Relaxed structures: P63/mmc Ru(10-10) on Pc Ag2ZnSiS4(010)

9 cells of Ru(10-10) on 2 of Ag2ZnSiS4(010), with [1-210] along [101]; the film is strained by +0.1% and −3.0% in the plane and +1.1% along its normal. The learned potential PET-MAD placed the film on the substrate, for up to three pairs of terminations. DFT then relaxed up to 6 Å on each side of the interface, with the rest of the substrate held and the rest of the film rigid, and the same atoms of each slab alone.

The interface (Ag24Ru90S48Si12Zn12), relaxed in r2SCAN+rVV10:
186
Lattice="-0.0649 7.8577 0 -12.8041 0 0 0 0 43.2" pbc="T T F"
S -9.111 6.219 6.797
S -2.709 6.219 6.797
S -8.763 1.838 7.121
S -2.361 1.838 7.121
S -11.722 0.064 7.724
S -5.319 0.064 7.724
Ag -6.874 5.83 7.676
Ag -0.472 5.83 7.676
Si -9.566 0.031 7.936
Si -3.163 0.031 7.936
Zn -6.648 1.883 7.861
Zn -0.246 1.883 7.861
Ag -9.454 4.118 8.15
Ag -3.052 4.118 8.15
S -12.057 3.829 8.494
S -5.655 3.829 8.494
S -9.016 7.838 10.023
S -2.614 7.838 10.023
Ag -6.467 7.834 10.077
Ag -0.065 7.834 10.077
Si -12.796 3.986 10.5
Si -6.394 3.986 10.5
S -8.525 4.074 10.569
S -2.123 4.074 10.569
Ag -9.718 1.981 11.334
Ag -3.316 1.981 11.334
S -11.953 5.757 11.324
S -5.551 5.757 11.324
Zn -9.613 5.993 11.275
Zn -3.211 5.993 11.275
S -12.208 2.172 11.469
S -5.806 2.172 11.469
S -9.026 6.128 13.546
S -2.624 6.128 13.546
S -8.75 1.79 13.703
S -2.348 1.79 13.703
Zn -6.426 2.027 13.719
Zn -0.024 2.027 13.719
Ag -6.543 5.905 13.68
Ag -0.141 5.905 13.68
S -11.713 0.139 14.471
S -5.311 0.139 14.471
Si -9.587 0.037 14.57
Si -3.185 0.037 14.57
Ag -9.635 3.929 14.774
Ag -3.233 3.929 14.774
S -12.156 3.872 14.946
S -5.754 3.872 14.946
S -8.988 7.801 16.597
S -2.586 7.801 16.597
Ag -6.402 0 16.769
Ag 0 0 16.769
Si -12.821 3.966 16.973
Si -6.419 3.966 16.973
S -8.544 4.068 17.072
S -2.143 4.068 17.072
S -11.983 5.719 17.84
S -5.581 5.719 17.84
Zn -9.659 5.955 17.825
Zn -3.257 5.955 17.825
Ag -9.712 1.976 17.863
Ag -3.31 1.976 17.863
S -12.194 2.199 17.997
S -5.792 2.199 17.997
S -9.061 6.089 20.045
Ag -0.218 6.081 20.146
S -2.679 6.206 20.078
Ag -6.555 6.259 20.119
Zn -0.019 2.09 20.234
S -8.777 1.858 20.262
S -2.364 1.869 20.278
Zn -6.415 1.995 20.269
Si -9.557 0.031 21.006
Ag -3.68 3.993 21
S -11.705 0.206 21.065
Si -3.203 0.109 21.176
S -11.871 4.019 21.182
S -5.329 0.244 21.289
S -6.168 4.015 21.455
Ag -9.409 3.708 22.015
S -8.729 7.575 22.934
Si -12.801 4.17 23.052
S -2.085 4.185 23.067
S -2.541 7.802 23.191
Ag -12.771 0.355 23.415
Si -6.187 3.951 23.597
S -5.105 2.223 24.215
S -5.137 5.711 24.174
S -12.126 5.896 24.19
S -11.995 2.58 24.256
Ag -9.832 1.383 24.353
S -8.261 3.96 24.375
Ag -6.5 0.043 24.597
Ag -2.275 2.126 24.6
Zn -9.9 6.435 24.583
Zn -2.385 5.832 24.704
Ru -4.306 0.088 26.417
Ru -0.068 0.098 26.382
Ru -8.593 2.706 26.421
Ru -4.338 2.703 26.368
Ru -0.126 2.714 26.367
Ru -8.586 5.297 26.405
Ru -4.362 5.337 26.359
Ru -0.127 5.348 26.358
Ru -8.583 0.076 26.453
Ru -10.724 1.4 27.171
Ru -6.472 1.4 27.187
Ru -2.189 1.388 27.215
Ru -10.763 4.016 27.178
Ru -6.462 4.008 27.203
Ru -2.257 4.019 27.191
Ru -10.778 6.629 27.182
Ru -6.516 6.629 27.182
Ru -2.244 6.653 27.181
Ru -8.601 1.388 28.708
Ru -4.331 1.4 28.676
Ru -0.058 1.397 28.666
Ru -8.617 4.006 28.698
Ru -4.349 4.016 28.706
Ru -0.094 4.02 28.665
Ru -8.641 6.625 28.693
Ru -4.377 6.631 28.669
Ru -0.104 6.635 28.659
Ru -10.728 0.082 29.483
Ru -6.454 0.084 29.485
Ru -2.192 0.082 29.504
Ru -10.752 2.703 29.477
Ru -6.474 2.704 29.495
Ru -2.208 2.708 29.486
Ru -10.772 5.317 29.481
Ru -6.491 5.317 29.494
Ru -2.228 5.322 29.49
Ru -4.328 0.084 31.046
Ru -0.048 0.083 31.042
Ru -8.616 2.703 31.048
Ru -0.073 2.703 31.049
Ru -0.092 5.323 31.045
Ru -8.593 0.082 31.068
Ru -4.343 2.705 31.051
Ru -8.635 5.324 31.05
Ru -4.367 5.325 31.052
Ru -10.734 1.394 31.851
Ru -6.466 1.394 31.851
Ru -2.198 1.394 31.851
Ru -10.756 4.014 31.851
Ru -6.488 4.014 31.851
Ru -2.22 4.014 31.851
Ru -10.778 6.633 31.851
Ru -6.51 6.633 31.851
Ru -2.241 6.633 31.851
Ru -8.601 1.393 33.428
Ru -4.333 1.393 33.428
Ru -0.065 1.393 33.428
Ru -8.622 4.012 33.428
Ru -4.354 4.012 33.428
Ru -0.086 4.012 33.428
Ru -8.644 6.631 33.428
Ru -4.376 6.631 33.428
Ru -0.108 6.631 33.428
Ru -10.722 0.083 34.218
Ru -6.454 0.083 34.218
Ru -2.186 0.083 34.218
Ru -10.744 2.702 34.218
Ru -6.476 2.702 34.218
Ru -2.208 2.702 34.218
Ru -10.765 5.321 34.218
Ru -6.497 5.321 34.218
Ru -2.229 5.321 34.218
Ru -8.59 0.082 35.744
Ru -4.322 0.082 35.744
Ru -0.054 0.082 35.744
Ru -8.612 2.701 35.744
Ru -4.344 2.701 35.744
Ru -0.076 2.701 35.744
Ru -8.634 5.321 35.744
Ru -4.366 5.321 35.744
Ru -0.098 5.321 35.744
Ru -10.738 1.392 36.438
Ru -6.47 1.392 36.438
Ru -2.202 1.392 36.438
Ru -10.76 4.011 36.438
Ru -6.492 4.011 36.438
Ru -2.224 4.011 36.438
Ru -10.781 6.63 36.438
Ru -6.513 6.63 36.438
Ru -2.245 6.63 36.438

The strained slab of P63/mmc Ru(10-10) alone (Ru90), relaxed in r2SCAN+rVV10:
90
Lattice="-0.0649 7.8577 0 -12.8041 0 0 0 0 23.04" pbc="T T F"
Ru -8.58 0.086 6.497
Ru -4.312 0.086 6.497
Ru -0.044 0.086 6.497
Ru -8.602 2.705 6.497
Ru -4.334 2.705 6.497
Ru -0.066 2.705 6.497
Ru -8.623 5.325 6.497
Ru -4.355 5.325 6.497
Ru -0.087 5.325 6.497
Ru -10.724 1.396 7.212
Ru -6.456 1.396 7.212
Ru -2.188 1.396 7.212
Ru -10.746 4.015 7.212
Ru -6.478 4.015 7.212
Ru -2.21 4.015 7.212
Ru -10.768 6.634 7.212
Ru -6.5 6.634 7.212
Ru -2.232 6.634 7.212
Ru -8.59 1.396 8.755
Ru -4.322 1.396 8.755
Ru -0.054 1.396 8.755
Ru -8.612 4.015 8.755
Ru -4.344 4.015 8.755
Ru -0.076 4.015 8.755
Ru -8.634 6.634 8.755
Ru -4.366 6.634 8.755
Ru -0.098 6.634 8.755
Ru -10.714 0.086 9.559
Ru -6.446 0.086 9.559
Ru -2.178 0.086 9.559
Ru -10.735 2.705 9.559
Ru -6.467 2.705 9.559
Ru -2.199 2.705 9.559
Ru -10.757 5.325 9.559
Ru -6.489 5.325 9.559
Ru -2.221 5.325 9.559
Ru -8.579 0.086 11.106
Ru -4.311 0.086 11.106
Ru -0.043 0.086 11.106
Ru -8.601 2.705 11.106
Ru -4.333 2.705 11.106
Ru -0.065 2.705 11.106
Ru -8.623 5.325 11.106
Ru -4.355 5.325 11.106
Ru -0.087 5.325 11.106
Ru -10.725 1.396 11.913
Ru -6.457 1.396 11.913
Ru -2.189 1.396 11.913
Ru -10.746 4.016 11.913
Ru -6.478 4.016 11.913
Ru -2.21 4.016 11.913
Ru -10.768 6.635 11.913
Ru -6.5 6.635 11.913
Ru -2.232 6.635 11.913
Ru -8.591 1.394 13.489
Ru -4.323 1.394 13.489
Ru -0.055 1.394 13.489
Ru -8.613 4.014 13.489
Ru -4.345 4.014 13.489
Ru -0.077 4.014 13.489
Ru -8.634 6.633 13.489
Ru -4.366 6.633 13.489
Ru -0.098 6.633 13.489
Ru -10.712 0.084 14.279
Ru -6.444 0.084 14.279
Ru -2.176 0.084 14.279
Ru -10.734 2.704 14.279
Ru -6.466 2.704 14.279
Ru -2.198 2.704 14.279
Ru -10.756 5.323 14.279
Ru -6.488 5.323 14.279
Ru -2.22 5.323 14.279
Ru -8.581 0.084 15.805
Ru -4.313 0.084 15.805
Ru -0.045 0.084 15.805
Ru -8.602 2.703 15.805
Ru -4.334 2.703 15.805
Ru -0.066 2.703 15.805
Ru -8.624 5.322 15.805
Ru -4.356 5.322 15.805
Ru -0.088 5.322 15.805
Ru -10.729 1.394 16.5
Ru -6.46 1.394 16.5
Ru -2.192 1.394 16.5
Ru -10.75 4.013 16.5
Ru -6.482 4.013 16.5
Ru -2.214 4.013 16.5
Ru -10.772 6.632 16.5
Ru -6.504 6.632 16.5
Ru -2.236 6.632 16.5
